Relaxed structures from a DFT study of an adlayer of Me-amd on Co/Si-terminated CoSi(100)

They can include metastable forms and reference structures, such as a clean host or a free molecule. Learned potentials proposed many of the starting structures, and made any amorphous part.

A slab (C24Co48H54N12Si48), relaxed in rev-vdW-DF2 with the first 48 atoms held:
186
Lattice="12.4992 0 0 -3.1248 9.3744 0 0 0 27.5" pbc="T T F"
Co 0 2.219 6
Co 6.25 2.219 6
Co 3.125 5.344 6
Co 9.374 5.344 6
Co 0 8.469 6
Co 6.25 8.469 6
Si 0.983 0 6.055
Si 7.232 0 6.055
Si 4.107 3.125 6.055
Si 10.357 3.125 6.055
Si 0.983 6.25 6.055
Si 7.232 6.25 6.055
Si 4.687 0.58 6.874
Si 10.937 0.58 6.874
Co 2.468 1.562 6.929
Co 8.718 1.562 6.929
Si 1.562 3.704 6.874
Si 7.812 3.704 6.874
Co -0.657 4.687 6.929
Co 5.593 4.687 6.929
Si -1.562 6.829 6.874
Si 4.687 6.829 6.874
Co 2.468 7.812 6.929
Co 8.718 7.812 6.929
Co 4.687 2.468 8.21
Co 10.937 2.468 8.21
Co 1.562 5.593 8.21
Co 7.812 5.593 8.21
Co -1.562 8.718 8.21
Co 4.687 8.718 8.21
Si 0.58 1.562 8.264
Si 6.829 1.562 8.264
Si 3.704 4.687 8.264
Si 9.954 4.687 8.264
Si 0.58 7.812 8.264
Si 6.829 7.812 8.264
Co 5.344 0 9.138
Co 11.594 0 9.138
Si 3.125 0.983 9.084
Si 9.374 0.983 9.084
Co 2.219 3.125 9.138
Co 8.469 3.125 9.138
Si 0 4.107 9.084
Si 6.25 4.107 9.084
Co -0.906 6.25 9.138
Co 5.344 6.25 9.138
Si 3.125 7.232 9.084
Si 9.374 7.232 9.084
Co 0.019 2.243 10.41
Co 6.262 2.233 10.428
Co 9.385 5.335 10.425
Co 3.152 5.356 10.434
Co 0.027 8.472 10.404
Co 6.259 8.459 10.424
Si 4.11 3.132 10.499
Si 10.362 3.143 10.467
Si 0.992 6.238 10.501
Si 7.233 6.235 10.498
Si 4.103 9.348 10.494
Si -2.137 9.364 10.46
Si 4.688 0.552 11.311
Si 10.957 0.563 11.261
Co 2.476 1.546 11.335
Co 8.704 1.558 11.315
Si 1.606 3.704 11.32
Si 7.839 3.672 11.344
Co -0.631 4.668 11.349
Si -1.548 6.772 11.307
Co 2.492 7.767 11.346
Co 8.717 7.765 11.331
Co 5.596 4.687 11.379
Si 4.709 6.78 11.367
Co 10.944 2.49 12.545
Co -1.542 8.66 12.5
Co 4.691 2.452 12.6
Co 1.615 5.576 12.619
Co 7.871 5.551 12.612
Co 4.713 8.641 12.605
Si 0.585 1.635 12.699
Si 6.828 1.502 12.762
Si 9.963 4.61 12.846
Si 6.869 7.731 12.833
Si 0.596 7.775 12.792
Si 3.746 4.687 12.914
Si 9.472 0.836 13.347
Co 8.589 9.346 13.346
Co 2.241 9.263 13.421
Co 2.255 3.041 13.507
Si 6.316 3.972 13.477
Co -0.863 6.125 13.485
Si 3.017 0.865 13.568
Si 0.101 3.978 13.628
Si 9.521 7.16 13.577
Co 8.445 2.837 13.71
Si 3.159 7.153 13.697
Co 5.461 6.053 13.766
N 12.219 0.509 15.127
H 5.139 2.028 15.138
N 2.086 0.298 15.154
H 5.175 8.385 15.178
N 5.764 0.083 15.27
H 7.616 4.943 15.294
H 10.574 1.747 15.392
H 10.443 3.477 15.407
N -0.028 3.559 15.419
H 9.354 4.924 15.374
N -0.841 6.418 15.385
N 9.503 7.106 15.419
H 7.566 7.609 15.398
H 0.571 8.454 15.411
N 2.213 3.218 15.459
H 1.083 5.765 15.487
N 2.866 7.211 15.526
H 10.249 0.082 15.668
H 6.792 1.844 15.697
H 4.274 3.451 15.714
N 5.686 6.4 15.707
C 0.877 0.512 15.755
C 10.999 0.849 15.83
C 5.787 1.422 15.773
N 8.458 3.073 15.763
C 8.458 4.507 15.839
H 3.326 5.243 15.774
C -0.046 9.105 16.028
C 1.103 3.407 16.129
C 11.238 3.658 16.123
C -1.895 6.774 16.089
C 8.322 7.406 16.148
C 5.467 7.797 16.053
C 2.748 8.442 16.083
C 0.328 6.154 16.159
C 3.394 3.147 16.277
C 3.085 6.095 16.401
H 3.726 0.487 16.482
H 6.335 8.285 16.493
H -1.429 4.626 16.581
H 0.72 7.054 16.638
H 3.545 2.137 16.667
H 7.987 6.561 16.745
H 5.447 1.489 16.808
N 5.864 4.331 16.831
C 5.882 5.632 16.842
H 4.707 7.925 16.823
H 8.432 8.268 16.813
H -0.485 8.517 16.827
H 11.093 0.974 16.915
H 11.168 2.905 16.905
H 8.385 4.873 16.866
C 8.658 2.433 16.959
H 0.118 5.455 16.971
H 2.216 5.873 17.024
N 8.452 1.145 17.119
H 3.345 3.814 17.144
H 3.905 6.253 17.1
C 0.894 0.611 17.273
H 0.166 1.33 17.645
C 1.103 3.534 17.647
C -1.896 6.722 17.609
C 2.669 8.607 17.584
H 1.877 0.901 17.651
H -2.49 9.026 17.735
H 6.386 0.097 17.896
H 6.343 2.624 17.943
H 1.627 8.785 17.897
H 9.488 4.217 18.033
H 1.518 4.504 17.954
H -1.705 5.697 17.961
H 9.645 7.032 18.034
H 1.732 2.782 18.128
H 0.096 3.463 18.07
C 5.904 3.618 18.088
H -1.101 7.333 18.057
H 6.351 7.391 18.128
H 3.024 7.726 18.127
C 9.147 3.197 18.201
C 6.117 6.331 18.191
C 8.726 0.595 18.428
H 4.88 3.463 18.491
H 5.244 8.935 18.477
H 9.987 2.643 18.648
H 9.812 0.562 18.682
H 6.958 5.848 18.709
H 6.471 4.099 18.904
H 5.24 6.214 18.852
H 8.364 3.23 18.973
H 8.235 1.13 19.267
